Relaxed point defects in ZnMgO2 (P4/mmm)

Each is one defect in a periodic cell, named by the atoms that it adds and removes. Nearby atoms may have rearranged, and its site needn't be the most stable one. Unless it was free, the lattice is the bulk crystal's, which may come from another functional.

One interstitial O atom (Mg18O37Zn18, charge -1, atomic moments summing to 0.9 μB), loosely relaxed in r2SCAN:
73
Lattice="-2.9992 -2.9992 8.4692 5.9984 -5.9984 4.2346 2.9992 8.9977 0" pbc="T T T"
O 2.999 -2.973 2.146
Mg 1.499 1.456 2.091
Mg 1.498 4.51 2.142
Mg 4.504 4.511 2.106
Mg 1.5 -1.464 2.248
Mg 4.517 1.516 2.157
O 3.006 3.021 2.166
O 3.007 6.032 2.151
O -0.11 0.074 2.306
O 3.102 0.059 2.305
Zn 5.873 -5.904 4.218
Zn 5.982 0.04 4.248
O 1.5 1.518 4.249
Zn 3.003 2.99 4.209
O 1.495 4.538 4.212
O 4.519 4.542 4.224
O 4.487 -4.473 4.26
Zn 2.996 -2.974 4.262
Zn 5.988 -2.936 4.252
O 1.501 -1.502 4.277
O 4.519 -1.514 4.272
O 7.479 -1.396 4.251
Zn -0.011 0.05 4.29
Zn 3.005 0.058 4.29
O 4.573 1.52 4.253
O 7.505 1.546 4.26
Zn 5.98 3.03 4.252
Zn 2.992 6.019 4.252
O -0.093 2.974 6.208
O 3.089 2.961 6.21
Mg 1.493 4.493 6.241
O 0.001 0.017 6.322
O 3.018 0.004 6.338
Mg 4.52 1.515 6.339
Mg 4.489 4.486 6.341
Mg 4.482 -4.467 6.401
O -0.004 -2.996 6.353
O 2.987 -2.988 6.367
O 5.985 -2.962 6.393
Mg -1.499 -1.47 6.391
Mg 1.504 -1.472 6.351
Mg 4.497 -1.486 6.367
O 6.002 0.021 6.37
Mg 7.502 1.542 6.392
Mg 1.497 1.565 6.396
O 6.001 3.022 6.368
O 1.507 3.728 7.989
Zn 5.995 -3.017 8.445
Zn 0.127 -2.938 8.435
O 4.472 -7.499 8.512
Zn 3.018 -5.98 8.478
O 1.49 -4.499 8.474
O 4.423 -4.466 8.489
Zn 3.013 -2.993 8.493
O 1.521 -1.548 8.48
O 4.478 -1.445 8.463
O -1.51 -1.222 8.457
Zn -0.003 0.028 8.482
Zn 3.01 -0.02 8.479
Zn 6.001 0.016 8.477
O 1.511 1.281 8.5
O 4.508 1.515 8.476
Zn 3.118 2.941 8.508
Zn -0.114 2.984 8.518
O -1.502 -3.629 9.009
O 2.972 -5.976 10.576
Mg 1.5 -4.459 10.614
Mg 4.48 -4.485 10.581
O 3.008 -2.976 10.605
Mg 4.51 -1.495 10.587
O 3.02 0.009 10.62
O 5.998 0.025 10.597
Mg 4.491 1.52 10.6
